Relaxed crystal structures

Cs4TlCl6 (P4/mnc), relaxed in r2SCAN+rVV10:
{"group": "P4/mnc", "cell": {"a": 9.114, "c": 9.364}, "sites": [["Cs", "8g", 0.1548, 0.6548, 0.25], ["Tl", "2a", 0, 0, 0], ["Cl", "4e", 0, 0, 0.2926], ["Cl", "8h", 0.1154, 0.3064, 0]]}

CsMn2TlSb2 (P4mm), relaxed in r2SCAN+rVV10:
{"group": "P4mm", "cell": {"a": 4.464, "c": 9.237}, "sites": [["Mn", "2c", 0.5, 0, 0], ["Sb", "1a", 0, 0, 0.1803], ["Tl", "1b", 0.5, 0.5, 0.3046], ["Cs", "1a", 0, 0, 0.6043], ["Sb", "1b", 0.5, 0.5, 0.8296]]}

Cs2TlCuMn2Te4 (P42/nnm), relaxed in r2SCAN+rVV10:
{"group": "P4_2/nnm", "origin": 1, "cell": {"a": 6.618, "c": 15.415}, "sites": [["Cu", "2a", 0, 0, 0], ["Tl", "2b", 0, 0, 0.5], ["Mn", "4c", 0.5, 0, 0], ["Cs", "4f", 0.75, 0.75, 0.75], ["Te", "8m", 0.217, 0.217, 0.1063]]}

Cs2TlMnCl6 (Fm-3m), relaxed in r2SCAN+rVV10:
{"group": "Fm-3m", "cell": {"a": 10.576}, "sites": [["Cs", "8c", 0.25, 0.25, 0.25], ["Tl", "4a", 0, 0, 0], ["Mn", "4b", 0.5, 0.5, 0.5], ["Cl", "24e", 0.2715, 0, 0]]}

Cs2TlMnCl6 (P4/mmm), relaxed in r2SCAN+rVV10:
{"group": "P4/mmm", "cell": {"a": 7.437, "c": 5.313}, "sites": [["Cs", "2e", 0, 0.5, 0.5], ["Tl", "1a", 0, 0, 0], ["Mn", "1c", 0.5, 0.5, 0], ["Cl", "1b", 0, 0, 0.5], ["Cl", "1d", 0.5, 0.5, 0.5], ["Cl", "4j", 0.2703, 0.2703, 0]]}

Cs2TlNiCl6 (P4/mmm), relaxed in r2SCAN+rVV10:
{"group": "P4/mmm", "cell": {"a": 7.29, "c": 5.203}, "sites": [["Cs", "2e", 0, 0.5, 0.5], ["Tl", "1a", 0, 0, 0], ["Ni", "1c", 0.5, 0.5, 0], ["Cl", "1b", 0, 0, 0.5], ["Cl", "1d", 0.5, 0.5, 0.5], ["Cl", "4j", 0.2712, 0.2712, 0]]}

Cs2TlNiICl5 (I4/mmm), relaxed in r2SCAN+rVV10:
{"group": "I4/mmm", "cell": {"a": 10.497, "c": 10.987}, "sites": [["Tl", "2a", 0, 0, 0], ["Tl", "2b", 0, 0, 0.5], ["Ni", "4c", 0, 0.5, 0], ["Cs", "8f", 0.25, 0.25, 0.25], ["Cl", "8i", 0.2551, 0, 0], ["Cl", "8j", 0.2178, 0.5, 0], ["Cl", "4e", 0, 0, 0.2319], ["I", "4d", 0, 0.5, 0.25]]}

Cs2TlCoICl5 (I4/mmm), relaxed in r2SCAN+rVV10:
{"group": "I4/mmm", "cell": {"a": 10.561, "c": 11.089}, "sites": [["Tl", "2a", 0, 0, 0], ["Tl", "2b", 0, 0, 0.5], ["Co", "4c", 0, 0.5, 0], ["Cs", "8f", 0.25, 0.25, 0.25], ["Cl", "8i", 0.2514, 0, 0], ["Cl", "8j", 0.2175, 0.5, 0], ["Cl", "4e", 0, 0, 0.2328], ["I", "4d", 0, 0.5, 0.25]]}

Cs2TlMnICl5 (P4/mmm), relaxed in r2SCAN+rVV10:
{"group": "P4/mmm", "cell": {"a": 7.514, "c": 5.641}, "sites": [["Cs", "2e", 0, 0.5, 0.5], ["Tl", "1a", 0, 0, 0], ["Mn", "1c", 0.5, 0.5, 0], ["I", "1d", 0.5, 0.5, 0.5], ["Cl", "1b", 0, 0, 0.5], ["Cl", "4j", 0.272, 0.272, 0]]}

Cs2TlMnBr3Cl3 (I4/mmm), relaxed in r2SCAN+rVV10:
{"group": "I4/mmm", "cell": {"a": 10.845, "c": 10.942}, "sites": [["Cs", "8f", 0.25, 0.25, 0.25], ["Tl", "2a", 0, 0, 0], ["Tl", "2b", 0, 0, 0.5], ["Mn", "4c", 0, 0.5, 0], ["Br", "4d", 0, 0.5, 0.25], ["Br", "8i", 0.2561, 0, 0], ["Cl", "4e", 0, 0, 0.2373], ["Cl", "8j", 0.2209, 0.5, 0]]}

Cs2TlMnBr3Cl3 (I4/mmm), relaxed in HSE06:
{"group": "I4/mmm", "cell": {"a": 11.094, "c": 11.11}, "sites": [["Cs", "8f", 0.25, 0.25, 0.25], ["Tl", "2a", 0, 0, 0], ["Tl", "2b", 0, 0, 0.5], ["Mn", "4c", 0, 0.5, 0], ["Br", "4d", 0, 0.5, 0.25], ["Br", "8i", 0.2488, 0, 0], ["Cl", "4e", 0, 0, 0.2307], ["Cl", "8j", 0.2174, 0.5, 0]]}

Cs7KTl4Mn4Br12Cl12 (Cm), relaxed in r2SCAN+rVV10:
{"group": "Cm", "cell": {"a": 15.356, "b": 15.291, "c": 10.921, "beta": 89.68}, "sites": [["Tl", "2a", 0, 0, 0], ["Tl", "2a", 0.4966, 0, 0.5029], ["Tl", "2a", -0.001, 0, 0.5026], ["Tl", "2a", 0.5026, 0, 0.0029], ["Mn", "4b", 0.2503, 0.2487, -0.0001], ["Mn", "4b", 0.2476, 0.2494, 0.5013], ["K", "2a", 0.2578, 0, 0.795], ["Cs", "2a", 0.2514, 0, 0.2583], ["Cs", "2a", 0.7465, 0, 0.246], ["Cs", "2a", 0.743, 0, 0.7485], ["Cs", "4b", 0, 0.2516, 0.2519], ["Cs", "4b", -0.001, 0.2502, 0.7471], ["Br", "4b", 0.1282, 0.1269, 0.0235], ["Br", "4b", 0.8727, 0.1278, 0.9776], ["Br", "4b", 0.6262, 0.127, 0.5042], ["Br", "4b", 0.3693, 0.1278, 0.4999], ["Br", "4b", 0.2578, 0.2593, 0.2488], ["Br", "4b", 0.2414, 0.2324, 0.7512], ["Cl", "4b", 0.3597, 0.1363, 0.0008], ["Cl", "4b", 0.6405, 0.1398, 0.9958], ["Cl", "4b", 0.8568, 0.1395, 0.5177], ["Cl", "4b", 0.1354, 0.1424, 0.4805], ["Cl", "2a", 0.9809, 0, 0.2362], ["Cl", "2a", 0.0313, 0, 0.7663], ["Cl", "2a", 0.4907, 0, 0.7405], ["Cl", "2a", 0.5009, 0, 0.265]]}

Cs2TlNiBr3Cl3 (I4/mmm), relaxed in r2SCAN:
{"group": "I4/mmm", "cell": {"a": 10.763, "c": 10.875}, "sites": [["Cs", "8f", 0.25, 0.25, 0.25], ["Tl", "2a", 0, 0, 0], ["Tl", "2b", 0, 0, 0.5], ["Ni", "4c", 0, 0.5, 0], ["Br", "4d", 0, 0.5, 0.25], ["Br", "8i", 0.2589, 0, 0], ["Cl", "4e", 0, 0, 0.2361], ["Cl", "8j", 0.2143, 0.5, 0]]}

Cs7KTl4Mn4Br12Cl12 (C2), relaxed in r2SCAN+rVV10:
{"group": "C2", "cell": {"a": 15.232, "b": 15.27, "c": 11.012, "beta": 90.37}, "sites": [["Tl", "4c", 0.7484, 0.7484, 0.2462], ["Tl", "4c", 0.749, 0.251, 0.2529], ["Mn", "4c", 0.999, 0.0018, 0.2486], ["Mn", "4c", 0.4998, 0.9989, 0.2498], ["K", "2a", 0, 0.2811, 0], ["Cs", "4c", 0.7591, -0.0002, 0.9948], ["Cs", "2a", 0, 0.7436, 0], ["Cs", "4c", 0.7568, -0.0001, 0.4907], ["Cs", "2b", 0, 0.254, 0.5], ["Cs", "2b", 0, 0.7398, 0.5], ["Br", "4c", 0.8929, 0.8603, 0.2585], ["Br", "4c", 0.1397, 0.3944, 0.2405], ["Br", "4c", 0.0976, 0.1473, 0.2228], ["Br", "4c", 0.8591, 0.6039, 0.2564], ["Br", "2b", 0, 0.0114, 0.5], ["Br", "2b", 0, 0.4932, 0.5], ["Br", "2a", 0, 0.9871, 0], ["Br", "2a", 0, 0.504, 0], ["Cl", "4c", 0.2412, 0.246, 0.4818], ["Cl", "4c", 0.2578, 0.2517, 0.0109], ["Cl", "4c", 0.8738, 0.096, 0.2434], ["Cl", "4c", 0.0966, 0.622, 0.2551], ["Cl", "4c", 0.9055, 0.3736, 0.2383], ["Cl", "4c", 0.6237, 0.4072, 0.2605]]}

Cs7KTl4Mn4Br8Cl16 (C2), relaxed in r2SCAN+rVV10:
{"group": "C2", "cell": {"a": 15.266, "b": 15.324, "c": 10.686, "beta": 90.21}, "sites": [["Tl", "4c", 0.7478, 0.7484, 0.2452], ["Tl", "4c", 0.7488, 0.2513, 0.2538], ["Mn", "4c", 0.9986, 0.0021, 0.2484], ["Mn", "4c", 0.4996, 0.9996, 0.2502], ["K", "2a", 0, 0.2907, 0], ["Cs", "4c", 0.761, -0.0013, 0.996], ["Cs", "2a", 0, 0.7439, 0], ["Cs", "4c", 0.7573, 0.001, 0.4922], ["Cs", "2b", 0, 0.2544, 0.5], ["Cs", "2b", 0, 0.7364, 0.5], ["Br", "4c", 0.8886, 0.8656, 0.2649], ["Br", "4c", 0.1335, 0.3901, 0.2407], ["Br", "4c", 0.1006, 0.143, 0.2136], ["Br", "4c", 0.8644, 0.6086, 0.2539], ["Cl", "2b", 0, 0.0176, 0.5], ["Cl", "2b", 0, 0.4942, 0.5], ["Cl", "2a", 0, 0.9818, 0], ["Cl", "2a", 0, 0.5038, 0], ["Cl", "4c", 0.2375, 0.2422, 0.4829], ["Cl", "4c", 0.2624, 0.2559, 0.0082], ["Cl", "4c", 0.8769, 0.1004, 0.2407], ["Cl", "4c", 0.1015, 0.6184, 0.2542], ["Cl", "4c", 0.9, 0.3786, 0.2396], ["Cl", "4c", 0.6197, 0.4033, 0.2644]]}
